Relaxed structures: TiOs2Ge

In TiOs2Ge, every Ge atom was replaced by Si, Sn or Pb. Each began in the structure of TiOs2Ge, and the atoms and the lattice relaxed within its symmetry.

TiOs2Ge (Fm-3m), relaxed in LDA (GPAW):
{"group": "Fm-3m", "cell": {"a": 6.017}, "sites": [["Ge", "4b", 0, 0, 0.5], ["Os", "8c", 0.25, 0.25, 0.25], ["Ti", "4a", 0, 0, 0]]}

TiOs2Ge (Fm-3m), relaxed in rSCAN (VASP):
{"group": "Fm-3m", "cell": {"a": 6.086}, "sites": [["Ge", "4b", 0, 0, 0.5], ["Os", "8c", 0.25, 0.25, 0.25], ["Ti", "4a", 0, 0, 0]]}

TiOs2Ge (Fm-3m), relaxed in HISS (our DFT code):
{"group": "Fm-3m", "cell": {"a": 6.038}, "sites": [["Ge", "4b", 0, 0, 0.5], ["Os", "8c", 0.25, 0.25, 0.25], ["Ti", "4a", 0, 0, 0]]}

TiOs2Si (Fm-3m), relaxed in rSCAN (VASP):
{"group": "Fm-3m", "cell": {"a": 6.009}, "sites": [["Os", "8c", 0.25, 0.25, 0.25], ["Si", "4b", 0, 0, 0.5], ["Ti", "4a", 0, 0, 0]]}

TiOs2Si (Fm-3m), relaxed in HISS (our DFT code):
{"group": "Fm-3m", "cell": {"a": 5.961}, "sites": [["Os", "8c", 0.25, 0.25, 0.25], ["Si", "4b", 0, 0, 0.5], ["Ti", "4a", 0, 0, 0]]}

TiOs2Si (Fm-3m), relaxed in HSE06 (our DFT code):
{"group": "Fm-3m", "cell": {"a": 5.984}, "sites": [["Os", "8c", 0.25, 0.25, 0.25], ["Si", "4b", 0, 0, 0.5], ["Ti", "4a", 0, 0, 0]]}

TiOs2Sn (Fm-3m), relaxed in HISS (our DFT code):
{"group": "Fm-3m", "cell": {"a": 6.239}, "sites": [["Os", "8c", 0.25, 0.25, 0.25], ["Sn", "4b", 0, 0, 0.5], ["Ti", "4a", 0, 0, 0]]}

TiOs2Pb (Fm-3m), relaxed in PBEsol (our DFT code):
{"group": "Fm-3m", "cell": {"a": 6.353}, "sites": [["Os", "8c", 0.25, 0.25, 0.25], ["Pb", "4b", 0, 0, 0.5], ["Ti", "4a", 0, 0, 0]]}

TiOs2Pb (Fm-3m), relaxed in LDA (GPAW):
{"group": "Fm-3m", "cell": {"a": 6.298}, "sites": [["Os", "8c", 0.25, 0.25, 0.25], ["Pb", "4b", 0, 0, 0.5], ["Ti", "4a", 0, 0, 0]]}

TiOs2Pb (Fm-3m), relaxed in rSCAN (VASP):
{"group": "Fm-3m", "cell": {"a": 6.388}, "sites": [["Os", "8c", 0.25, 0.25, 0.25], ["Pb", "4b", 0, 0, 0.5], ["Ti", "4a", 0, 0, 0]]}

TiOs2Pb (Fm-3m), relaxed in HISS (our DFT code):
{"group": "Fm-3m", "cell": {"a": 6.325}, "sites": [["Os", "8c", 0.25, 0.25, 0.25], ["Pb", "4b", 0, 0, 0.5], ["Ti", "4a", 0, 0, 0]]}

TiOs2Pb (Fm-3m), relaxed in HSE06 (our DFT code):
{"group": "Fm-3m", "cell": {"a": 6.352}, "sites": [["Os", "8c", 0.25, 0.25, 0.25], ["Pb", "4b", 0, 0, 0.5], ["Ti", "4a", 0, 0, 0]]}

TiOs2Sn (Fm-3m), held on the lattice of TiOs2Ge, relaxed in r2SCAN (our DFT code):
{"group": "Fm-3m", "cell": {"a": 6.084}, "sites": [["Os", "8c", 0.25, 0.25, 0.25], ["Sn", "4b", 0, 0, 0.5], ["Ti", "4a", 0, 0, 0]]}

TiOs2Sn (Fm-3m), held on the lattice of TiOs2Ge, relaxed in PBEsol (our DFT code):
{"group": "Fm-3m", "cell": {"a": 6.063}, "sites": [["Os", "8c", 0.25, 0.25, 0.25], ["Sn", "4b", 0, 0, 0.5], ["Ti", "4a", 0, 0, 0]]}

TiOs2Sn (Fm-3m), held on the lattice of TiOs2Ge, relaxed in rSCAN (VASP):
{"group": "Fm-3m", "cell": {"a": 6.086}, "sites": [["Os", "8c", 0.25, 0.25, 0.25], ["Sn", "4b", 0, 0, 0.5], ["Ti", "4a", 0, 0, 0]]}

TiOs2Sn (Fm-3m), held on the lattice of TiOs2Ge, relaxed in HISS (our DFT code):
{"group": "Fm-3m", "cell": {"a": 6.038}, "sites": [["Os", "8c", 0.25, 0.25, 0.25], ["Sn", "4b", 0, 0, 0.5], ["Ti", "4a", 0, 0, 0]]}

TiOs2Sn (Fm-3m), held on the lattice of TiOs2Ge, relaxed in HSE06 (our DFT code):
{"group": "Fm-3m", "cell": {"a": 6.064}, "sites": [["Os", "8c", 0.25, 0.25, 0.25], ["Sn", "4b", 0, 0, 0.5], ["Ti", "4a", 0, 0, 0]]}
